Computed properties of NaLiBa2Nb4O12 (I4/mmm)

NaLiBa2Nb4O12 was derived from NaBaNb2O6 (P4/mmm; itself a constructed crystal) by replacing 50% of the Na by Li in an ordered pattern.

We optimised the atoms and lattice with plane-wave r2SCAN in VASP, keeping the symmetry. For comparison we relaxed it with the machine-learned potential SevenNet-l3i5.

Computing times, on virtual CPUs of a shared AMD EPYC server
Method | k-points | One run
r2SCAN (VASP) | 6×6×6 | not given
MS0 (VASP) | 6×6×6 | not given
SevenNet-l3i5 | n/a | 1.5 s on 1 CPU
PBEsol+DMFT (w2dynamics) | 6×6×6 | 20 min on 8 CPUs
One run is the wall time to compute the 20-atom cell from scratch, at fixed geometry with those k-points, plus any analysis of its bands, orbitals and charges, which differs between methods. DMFT's k-points and times are for primitive cells, which can have fewer atoms, and one run covers its bands and all the iterations of its loop.

A machine-learned potential finds that this structure, once disturbed, distorts and gains at least 14 meV per atom. The density of states is a broadened average over interpolated bands, and can be 20% or more from the value at the Fermi level itself.

{"space_group": "I4/mmm (No. 139)", "abc_angstrom": [8.031, 8.031, 8.063], "angles": [90, 90, 90], "sites": [["O", "8h", 0.2359, 0.2359, 0], ["O", "16n", 0, 0.2512, 0.262], ["Li", "2a", 0, 0, 0], ["Na", "2b", 0, 0, 0.5], ["Nb", "8f", 0.25, 0.25, 0.25], ["Ba", "4c", 0, 0.5, 0]]}

Formation energy (eV/atom): r2SCAN gives −2.962, SevenNet-l3i5 gives −2.574
Volume per atom (Å³): r2SCAN gives 13.00, SevenNet-l3i5 gives 13.57
Bulk modulus (GPa): SevenNet-l3i5 gives 117
Density of states within 0.4 eV of E_F (states/eV per atom): r2SCAN gives 0.18

It has no band gap in r2SCAN, and the states at the Fermi level are mainly Nb d. Dynamical mean-field theory (PBEsol+DMFT in w2dynamics; U = 3.1 eV and J = 0.48 eV on Nb d; a static U of 8 eV on O p) describes the paramagnet at 600 K. Such results depend on U and J, and some true Mott insulators stay metals. The paramagnet is a Fermi liquid. It has a mass enhancement of 1.1 and no large unscreened d moment.

At 0 K, SevenNet-l3i5 finds it unstable, with imaginary vibration at the zone centre (down to 199i cm⁻¹).